Relaxed crystal structures

HfMoO4 (C2/m), relaxed in r2SCAN+U:
{"group": "C2/m", "cell": {"a": 6.746, "b": 6.711, "c": 3.216, "beta": 91.38}, "sites": [["Hf", "2a", 0, 0, 0], ["Mo", "2d", 0, 0.5, 0.5], ["O", "4h", 0, 0.1975, 0.5], ["O", "4i", 0.3098, 0, 0.0119]]}

NiMoO4 (P-421m), relaxed in r2SCAN+U:
{"group": "P-42_1m", "cell": {"a": 4.6, "c": 6.076}, "sites": [["Mo", "2c", 0, 0.5, 0.1556], ["Ni", "2c", 0, 0.5, 0.6406], ["O", "4e", 0.1986, 0.6986, 0.3609], ["O", "4e", 0.2102, 0.7102, 0.8936]]}

FeMoO4 (P-1), relaxed in r2SCAN+U:
{"group": "P-1", "cell": {"a": 4.63, "b": 5.531, "c": 5.591, "alpha": 66.55, "beta": 89.43, "gamma": 89.61}, "sites": [["Fe", "1a", 0, 0, 0], ["Fe", "1f", 0.5, 0, 0.5], ["Mo", "1e", 0.5, 0.5, 0], ["Mo", "1g", 0, 0.5, 0.5], ["O", "2i", 0.1893, 0.8245, 0.3612], ["O", "2i", 0.2109, 0.3593, 0.8447], ["O", "2i", 0.2979, 0.3436, 0.343], ["O", "2i", 0.3035, 0.8491, 0.8514]]}

GaMoO4 (P21/c), relaxed in r2SCAN+U:
{"group": "P2_1/n", "cell": {"a": 6.106, "b": 4.56, "c": 5.507, "beta": 123.7}, "sites": [["Ga", "2a", 0, 0, 0], ["Mo", "2b", 0.5, 0, 0], ["O", "4e", 0.1509, 0.2024, 0.8002], ["O", "4e", 0.1517, 0.3079, 0.307]]}
